Relaxed structures from a DFT study of adsorbed atomic F on the (110) surface of Mo (Im-3m); unreconstructed, with the step along [1-11], on the vicinal (5 4 -1) surface with terraces 11.5 Å wide, one F per 8.1 Å of step

They can include metastable forms, forms that only their symmetry keeps from distorting, and reference structures, such as a clean host or a free molecule. Many lattices were held, and may come from another functional.

A slab (1 F and 69 Mo atoms), relaxed in PBEsol with the first 33 atoms held:
70
Lattice="8.1268 0 0 0 11.7039 0 0 0 24.6" pbc="T T F"
Mo 0.903 7.524 5.491
Mo 3.612 7.524 5.491
Mo 6.321 7.524 5.491
Mo 1.806 10.032 5.973
Mo 4.515 10.032 5.973
Mo 7.224 10.032 5.973
Mo 0 0.836 6.456
Mo 2.709 0.836 6.456
Mo 5.418 0.836 6.456
Mo 0.903 3.344 6.939
Mo 3.612 3.344 6.939
Mo 6.321 3.344 6.939
Mo 1.806 5.852 7.421
Mo 4.515 5.852 7.421
Mo 7.224 5.852 7.421
Mo 0 8.36 7.904
Mo 2.709 8.36 7.904
Mo 5.418 8.36 7.904
Mo 0.903 10.868 8.387
Mo 3.612 10.868 8.387
Mo 6.321 10.868 8.387
Mo 1.806 1.672 8.869
Mo 4.515 1.672 8.869
Mo 7.224 1.672 8.869
Mo 0 4.18 9.352
Mo 2.709 4.18 9.352
Mo 5.418 4.18 9.352
Mo 0.903 6.688 9.835
Mo 3.612 6.688 9.835
Mo 6.321 6.688 9.835
Mo 1.806 9.196 10.317
Mo 4.515 9.196 10.317
Mo 7.224 9.196 10.317
Mo 2.707 0.005 10.792
Mo 5.42 0.007 10.79
Mo 8.125 0.007 10.79
Mo 0.881 2.53 11.263
Mo 3.59 2.527 11.262
Mo 6.299 2.527 11.261
Mo 1.763 5.049 11.799
Mo 4.472 5.049 11.787
Mo 7.185 5.05 11.786
Mo 2.672 7.545 12.286
Mo 5.385 7.549 12.273
Mo 8.089 7.547 12.289
Mo 0.89 10.028 12.741
Mo 3.607 10.038 12.713
Mo 6.3 10.038 12.724
Mo 1.804 0.839 13.201
Mo 4.51 0.836 13.208
Mo 7.223 0.833 13.207
Mo 5.378 3.346 13.685
Mo 2.668 3.354 13.692
Mo 8.089 3.362 13.695
Mo 0.898 5.842 14.244
Mo 3.606 5.872 14.214
Mo 6.291 5.851 14.213
Mo 7.218 8.335 14.614
Mo 1.864 8.441 14.607
Mo 4.544 8.372 14.585
Mo 2.686 10.881 15.047
Mo 5.402 10.876 15.042
Mo 8.112 10.923 15.037
Mo 0.926 1.67 15.514
Mo 3.635 1.666 15.513
Mo 6.336 1.668 15.509
Mo 1.8 4.069 15.934
Mo 4.5 4.088 15.922
Mo 7.192 4.074 15.929
F 0.587 7.533 16.01

A slab (1 F and 69 Mo atoms), relaxed in PBEsol with the first 33 atoms held:
70
Lattice="8.1268 0 0 0 11.7039 0 0 0 24.6" pbc="T T F"
Mo 0.903 7.524 5.491
Mo 3.612 7.524 5.491
Mo 6.321 7.524 5.491
Mo 1.806 10.032 5.973
Mo 4.515 10.032 5.973
Mo 7.224 10.032 5.973
Mo 0 0.836 6.456
Mo 2.709 0.836 6.456
Mo 5.418 0.836 6.456
Mo 0.903 3.344 6.939
Mo 3.612 3.344 6.939
Mo 6.321 3.344 6.939
Mo 1.806 5.852 7.421
Mo 4.515 5.852 7.421
Mo 7.224 5.852 7.421
Mo 0 8.36 7.904
Mo 2.709 8.36 7.904
Mo 5.418 8.36 7.904
Mo 0.903 10.868 8.387
Mo 3.612 10.868 8.387
Mo 6.321 10.868 8.387
Mo 1.806 1.672 8.869
Mo 4.515 1.672 8.869
Mo 7.224 1.672 8.869
Mo 0 4.18 9.352
Mo 2.709 4.18 9.352
Mo 5.418 4.18 9.352
Mo 0.903 6.688 9.835
Mo 3.612 6.688 9.835
Mo 6.321 6.688 9.835
Mo 1.806 9.196 10.317
Mo 4.515 9.196 10.317
Mo 7.224 9.196 10.317
Mo 0.001 0.005 10.804
Mo 2.705 0.003 10.804
Mo 5.416 0.005 10.796
Mo 0.881 2.525 11.265
Mo 3.589 2.523 11.263
Mo 6.301 2.526 11.262
Mo 1.768 5.049 11.784
Mo 7.188 5.049 11.783
Mo 4.479 5.051 11.786
Mo 2.674 7.545 12.277
Mo 5.383 7.547 12.27
Mo 8.088 7.548 12.259
Mo 3.61 10.041 12.745
Mo 6.315 10.048 12.733
Mo 0.897 10.044 12.752
Mo 1.797 0.83 13.229
Mo 4.507 0.83 13.208
Mo 7.207 0.835 13.22
Mo 2.681 3.368 13.681
Mo 5.383 3.359 13.687
Mo 8.092 3.356 13.696
Mo 0.901 5.875 14.209
Mo 3.618 5.881 14.219
Mo 6.32 5.873 14.217
Mo 1.829 8.343 14.547
Mo 4.543 8.387 14.572
Mo 7.25 8.382 14.564
Mo 8.102 10.826 15.123
Mo 2.699 10.94 15.134
Mo 5.408 10.897 15.072
Mo 0.923 1.738 15.493
Mo 3.616 1.673 15.502
Mo 6.325 1.663 15.507
Mo 1.812 4.137 15.919
Mo 4.528 4.116 15.919
Mo 7.209 4.118 15.921
F 1.334 10.543 16.717

A slab (1 F and 69 Mo atoms), relaxed in PBEsol with the first 33 atoms held:
70
Lattice="8.1268 0 0 0 11.7039 0 0 0 24.6" pbc="T T F"
Mo 0.903 7.524 5.491
Mo 3.612 7.524 5.491
Mo 6.321 7.524 5.491
Mo 1.806 10.032 5.973
Mo 4.515 10.032 5.973
Mo 7.224 10.032 5.973
Mo 0 0.836 6.456
Mo 2.709 0.836 6.456
Mo 5.418 0.836 6.456
Mo 0.903 3.344 6.939
Mo 3.612 3.344 6.939
Mo 6.321 3.344 6.939
Mo 1.806 5.852 7.421
Mo 4.515 5.852 7.421
Mo 7.224 5.852 7.421
Mo 0 8.36 7.904
Mo 2.709 8.36 7.904
Mo 5.418 8.36 7.904
Mo 0.903 10.868 8.387
Mo 3.612 10.868 8.387
Mo 6.321 10.868 8.387
Mo 1.806 1.672 8.869
Mo 4.515 1.672 8.869
Mo 7.224 1.672 8.869
Mo 0 4.18 9.352
Mo 2.709 4.18 9.352
Mo 5.418 4.18 9.352
Mo 0.903 6.688 9.835
Mo 3.612 6.688 9.835
Mo 6.321 6.688 9.835
Mo 1.806 9.196 10.317
Mo 4.515 9.196 10.317
Mo 7.224 9.196 10.317
Mo 2.707 0.005 10.798
Mo 5.415 0.006 10.795
Mo 8.123 0.007 10.799
Mo 0.883 2.528 11.268
Mo 3.583 2.525 11.259
Mo 6.291 2.53 11.27
Mo 1.769 5.048 11.793
Mo 4.482 5.05 11.788
Mo 7.194 5.054 11.784
Mo 2.671 7.545 12.271
Mo 5.383 7.544 12.271
Mo 8.09 7.547 12.272
Mo 0.893 10.038 12.733
Mo 3.599 10.037 12.732
Mo 6.31 10.041 12.737
Mo 1.8 0.841 13.217
Mo 4.51 0.843 13.216
Mo 7.224 0.834 13.213
Mo 2.694 3.365 13.707
Mo 5.414 3.351 13.659
Mo 8.097 3.362 13.687
Mo 0.911 5.856 14.236
Mo 3.631 5.859 14.204
Mo 6.313 5.859 14.23
Mo 1.83 8.373 14.573
Mo 4.544 8.37 14.571
Mo 7.248 8.372 14.576
Mo 2.691 10.882 15.048
Mo 5.407 10.894 15.05
Mo 8.111 10.891 15.057
Mo 0.926 1.7 15.507
Mo 3.636 1.68 15.487
Mo 6.321 1.7 15.504
Mo 7.191 4.111 15.933
Mo 1.798 4.115 15.973
Mo 4.537 4.152 16.006
F 3.143 4.59 17.491

A slab (1 F and 69 Mo atoms), relaxed in PBEsol with the first 33 atoms held:
70
Lattice="8.1268 0 0 0 11.7039 0 0 0 24.6" pbc="T T F"
Mo 0.903 7.524 5.491
Mo 3.612 7.524 5.491
Mo 6.321 7.524 5.491
Mo 1.806 10.032 5.973
Mo 4.515 10.032 5.973
Mo 7.224 10.032 5.973
Mo 0 0.836 6.456
Mo 2.709 0.836 6.456
Mo 5.418 0.836 6.456
Mo 0.903 3.344 6.939
Mo 3.612 3.344 6.939
Mo 6.321 3.344 6.939
Mo 1.806 5.852 7.421
Mo 4.515 5.852 7.421
Mo 7.224 5.852 7.421
Mo 0 8.36 7.904
Mo 2.709 8.36 7.904
Mo 5.418 8.36 7.904
Mo 0.903 10.868 8.387
Mo 3.612 10.868 8.387
Mo 6.321 10.868 8.387
Mo 1.806 1.672 8.869
Mo 4.515 1.672 8.869
Mo 7.224 1.672 8.869
Mo 0 4.18 9.352
Mo 2.709 4.18 9.352
Mo 5.418 4.18 9.352
Mo 0.903 6.688 9.835
Mo 3.612 6.688 9.835
Mo 6.321 6.688 9.835
Mo 1.806 9.196 10.317
Mo 4.515 9.196 10.317
Mo 7.224 9.196 10.317
Mo 2.706 0.006 10.797
Mo 5.415 0.005 10.795
Mo 8.125 0.004 10.795
Mo 0.881 2.524 11.263
Mo 3.586 2.522 11.262
Mo 6.299 2.524 11.263
Mo 1.768 5.05 11.785
Mo 4.479 5.048 11.787
Mo 7.185 5.051 11.787
Mo 2.673 7.544 12.272
Mo 8.09 7.544 12.272
Mo 5.382 7.55 12.27
Mo 0.896 10.038 12.723
Mo 3.604 10.039 12.732
Mo 6.338 10.054 12.752
Mo 1.773 0.817 13.223
Mo 4.506 0.838 13.211
Mo 7.211 0.848 13.197
Mo 2.675 3.358 13.687
Mo 5.379 3.36 13.689
Mo 8.094 3.362 13.691
Mo 0.902 5.88 14.215
Mo 3.612 5.878 14.22
Mo 6.32 5.875 14.219
Mo 1.832 8.373 14.562
Mo 4.536 8.383 14.565
Mo 7.255 8.38 14.563
Mo 2.697 10.895 15.037
Mo 5.41 10.907 15.042
Mo 8.11 10.849 15.297
Mo 0.907 1.683 15.494
Mo 3.624 1.673 15.506
Mo 6.327 1.679 15.496
Mo 1.811 4.12 15.919
Mo 4.512 4.108 15.92
Mo 7.226 4.118 15.914
F 0.009 10.454 17.152

A slab (1 F and 69 Mo atoms), relaxed in PBEsol with the first 33 atoms held:
70
Lattice="8.1268 0 0 0 11.7039 0 0 0 24.6" pbc="T T F"
Mo 0.903 7.524 5.491
Mo 3.612 7.524 5.491
Mo 6.321 7.524 5.491
Mo 1.806 10.032 5.973
Mo 4.515 10.032 5.973
Mo 7.224 10.032 5.973
Mo 0 0.836 6.456
Mo 2.709 0.836 6.456
Mo 5.418 0.836 6.456
Mo 0.903 3.344 6.939
Mo 3.612 3.344 6.939
Mo 6.321 3.344 6.939
Mo 1.806 5.852 7.421
Mo 4.515 5.852 7.421
Mo 7.224 5.852 7.421
Mo 0 8.36 7.904
Mo 2.709 8.36 7.904
Mo 5.418 8.36 7.904
Mo 0.903 10.868 8.387
Mo 3.612 10.868 8.387
Mo 6.321 10.868 8.387
Mo 1.806 1.672 8.869
Mo 4.515 1.672 8.869
Mo 7.224 1.672 8.869
Mo 0 4.18 9.352
Mo 2.709 4.18 9.352
Mo 5.418 4.18 9.352
Mo 0.903 6.688 9.835
Mo 3.612 6.688 9.835
Mo 6.321 6.688 9.835
Mo 1.806 9.196 10.317
Mo 4.515 9.196 10.317
Mo 7.224 9.196 10.317
Mo -0.001 0.004 10.797
Mo 2.706 0.006 10.798
Mo 5.413 0.011 10.799
Mo 0.879 2.525 11.262
Mo 3.586 2.533 11.273
Mo 6.302 2.53 11.267
Mo 1.769 5.051 11.787
Mo 4.483 5.056 11.784
Mo 7.189 5.051 11.791
Mo 2.669 7.544 12.274
Mo 5.379 7.546 12.274
Mo 8.087 7.548 12.273
Mo 0.891 10.039 12.734
Mo 3.597 10.041 12.736
Mo 6.31 10.039 12.736
Mo 1.798 0.844 13.215
Mo 4.514 0.835 13.213
Mo 7.217 0.842 13.22
Mo 2.697 3.343 13.646
Mo 5.396 3.359 13.685
Mo 8.12 3.37 13.71
Mo 0.919 5.859 14.236
Mo 3.591 5.855 14.216
Mo 6.319 5.879 14.223
Mo 1.829 8.378 14.577
Mo 4.534 8.378 14.57
Mo 7.243 8.374 14.579
Mo 2.686 10.895 15.048
Mo 5.406 10.898 15.062
Mo 8.107 10.895 15.052
Mo 0.93 1.706 15.513
Mo 3.602 1.701 15.499
Mo 6.327 1.673 15.505
Mo 4.502 4.113 15.903
Mo 7.205 4.109 15.912
Mo 1.812 4.168 16.101
F 1.812 4.704 17.905

A slab (1 F and 69 Mo atoms), relaxed in PBEsol with the first 33 atoms held:
70
Lattice="8.1268 0 0 0 11.7039 0 0 0 24.6" pbc="T T F"
Mo 0.903 7.524 5.491
Mo 3.612 7.524 5.491
Mo 6.321 7.524 5.491
Mo 1.806 10.032 5.973
Mo 4.515 10.032 5.973
Mo 7.224 10.032 5.973
Mo 0 0.836 6.456
Mo 2.709 0.836 6.456
Mo 5.418 0.836 6.456
Mo 0.903 3.344 6.939
Mo 3.612 3.344 6.939
Mo 6.321 3.344 6.939
Mo 1.806 5.852 7.421
Mo 4.515 5.852 7.421
Mo 7.224 5.852 7.421
Mo 0 8.36 7.904
Mo 2.709 8.36 7.904
Mo 5.418 8.36 7.904
Mo 0.903 10.868 8.387
Mo 3.612 10.868 8.387
Mo 6.321 10.868 8.387
Mo 1.806 1.672 8.869
Mo 4.515 1.672 8.869
Mo 7.224 1.672 8.869
Mo 0 4.18 9.352
Mo 2.709 4.18 9.352
Mo 5.418 4.18 9.352
Mo 0.903 6.688 9.835
Mo 3.612 6.688 9.835
Mo 6.321 6.688 9.835
Mo 1.806 9.196 10.317
Mo 4.515 9.196 10.317
Mo 7.224 9.196 10.317
Mo 2.707 0.004 10.8
Mo 5.413 0.004 10.798
Mo 8.125 0.008 10.799
Mo 0.886 2.524 11.269
Mo 3.591 2.525 11.268
Mo 6.302 2.527 11.262
Mo 1.766 5.047 11.785
Mo 4.475 5.046 11.783
Mo 7.185 5.048 11.784
Mo 2.667 7.547 12.272
Mo 8.088 7.549 12.265
Mo 5.381 7.551 12.274
Mo 0.886 10.042 12.724
Mo 3.598 10.042 12.744
Mo 6.305 10.044 12.733
Mo 1.806 0.848 13.236
Mo 4.519 0.85 13.225
Mo 7.222 0.852 13.212
Mo 2.669 3.352 13.707
Mo 5.381 3.353 13.684
Mo 8.09 3.353 13.703
Mo 0.902 5.881 14.225
Mo 3.612 5.894 14.204
Mo 6.32 5.878 14.215
Mo 1.818 8.37 14.576
Mo 4.539 8.369 14.579
Mo 7.244 8.373 14.574
Mo 2.705 10.864 15.012
Mo 5.416 10.901 15.049
Mo 8.123 10.899 15.038
Mo 6.334 1.681 15.529
Mo 0.903 1.621 15.58
Mo 3.643 1.73 15.612
Mo 4.514 4.123 15.902
Mo 7.229 4.121 15.919
Mo 1.789 4.176 15.898
F 2.282 1.34 17.182

A slab (1 F and 69 Mo atoms), relaxed in PBEsol with the first 33 atoms held:
70
Lattice="8.1268 0 0 0 11.7039 0 0 0 24.6" pbc="T T F"
Mo 0.903 7.524 5.491
Mo 3.612 7.524 5.491
Mo 6.321 7.524 5.491
Mo 1.806 10.032 5.973
Mo 4.515 10.032 5.973
Mo 7.224 10.032 5.973
Mo 0 0.836 6.456
Mo 2.709 0.836 6.456
Mo 5.418 0.836 6.456
Mo 0.903 3.344 6.939
Mo 3.612 3.344 6.939
Mo 6.321 3.344 6.939
Mo 1.806 5.852 7.421
Mo 4.515 5.852 7.421
Mo 7.224 5.852 7.421
Mo 0 8.36 7.904
Mo 2.709 8.36 7.904
Mo 5.418 8.36 7.904
Mo 0.903 10.868 8.387
Mo 3.612 10.868 8.387
Mo 6.321 10.868 8.387
Mo 1.806 1.672 8.869
Mo 4.515 1.672 8.869
Mo 7.224 1.672 8.869
Mo 0 4.18 9.352
Mo 2.709 4.18 9.352
Mo 5.418 4.18 9.352
Mo 0.903 6.688 9.835
Mo 3.612 6.688 9.835
Mo 6.321 6.688 9.835
Mo 1.806 9.196 10.317
Mo 4.515 9.196 10.317
Mo 7.224 9.196 10.317
Mo 5.41 0.002 10.793
Mo 8.122 0.003 10.8
Mo 2.701 11.702 10.803
Mo 0.879 2.524 11.26
Mo 3.586 2.522 11.261
Mo 6.3 2.523 11.259
Mo 1.763 5.044 11.786
Mo 4.471 5.045 11.789
Mo 7.183 5.043 11.785
Mo 2.663 7.534 12.271
Mo 5.372 7.542 12.27
Mo 8.086 7.542 12.267
Mo 6.303 10.04 12.73
Mo 0.88 10.03 12.751
Mo 3.583 10.029 12.751
Mo 1.791 0.828 13.229
Mo 4.505 0.84 13.2
Mo 7.201 0.837 13.207
Mo 8.084 3.348 13.694
Mo 2.668 3.358 13.688
Mo 5.373 3.353 13.691
Mo 0.894 5.889 14.215
Mo 3.598 5.878 14.219
Mo 6.311 5.864 14.217
Mo 1.78 8.328 14.614
Mo 7.187 8.341 14.562
Mo 4.525 8.37 14.566
Mo 2.736 10.925 15.076
Mo 5.404 10.888 15.056
Mo 8.08 10.856 15.089
Mo 6.321 1.643 15.507
Mo 0.913 1.7 15.5
Mo 3.607 1.657 15.513
Mo 1.812 4.119 15.919
Mo 4.517 4.112 15.915
Mo 7.211 4.096 15.915
F 1.488 9.81 16.379
